Relaxed surfaces of Mg3BiB3C3 (R3)

Miller indices refer to the conventional cell with roughly a = 4.8 Å, c = 19.8 Å. A slab's termination, or an adsorbate's site, needn't be the most stable one. Unless it was free, the lattice is the bulk crystal's, which may come from another functional.

A (0001) slab (6 B, 2 Bi, 6 C and 6 Mg atoms), relaxed in r2SCAN with the first 10 atoms held:
20
Lattice="4.7192 0 0 -2.3596 4.087 0 0 0 27.1677" pbc="T T F"
Mg 2.36 1.362 10.983
Mg 0 2.725 10.975
Bi 0 0 12.718
Mg 0 2.725 14.45
C 1.572 0.003 16.35
B 3.149 0.004 16.317
B 0.789 1.358 16.317
C 3.931 1.36 16.35
C 1.576 2.724 16.35
B 3.141 2.725 16.317
Mg 0 0 7.32
C 1.577 0 9.091
B 3.135 0 9.071
C -0.788 1.365 9.091
B 0.793 1.372 9.071
C 1.571 2.721 9.091
B 3.151 2.715 9.071
Mg 0 0 18.285
Mg 2.36 1.362 18.279
Bi 0 2.725 20.024

A (0001) slab (6 B, 2 Bi, 6 C and 6 Mg atoms), relaxed in r2SCAN with the first 9 atoms held:
20
Lattice="4.7192 0 0 -2.3596 4.087 0 0 0 28.8924" pbc="T T F"
C -0.783 1.362 12.597
B 0.782 1.363 12.564
B -1.57 2.729 12.564
C 1.572 2.728 12.597
C -0.789 4.085 12.597
B 0.789 4.082 12.564
Mg 0 0 14.442
Mg 0 2.725 14.45
Bi 2.36 1.362 16.185
Mg 0 0 8.218
Bi 0 2.725 8.897
Mg 2.36 1.362 10.672
Mg 0 0 17.951
B 3.141 0.026 19.755
C -0.773 1.361 19.766
B 0.811 1.354 19.755
C 1.567 2.737 19.766
B 3.127 2.708 19.755
C -0.794 4.076 19.766
Mg 0 2.725 21.379
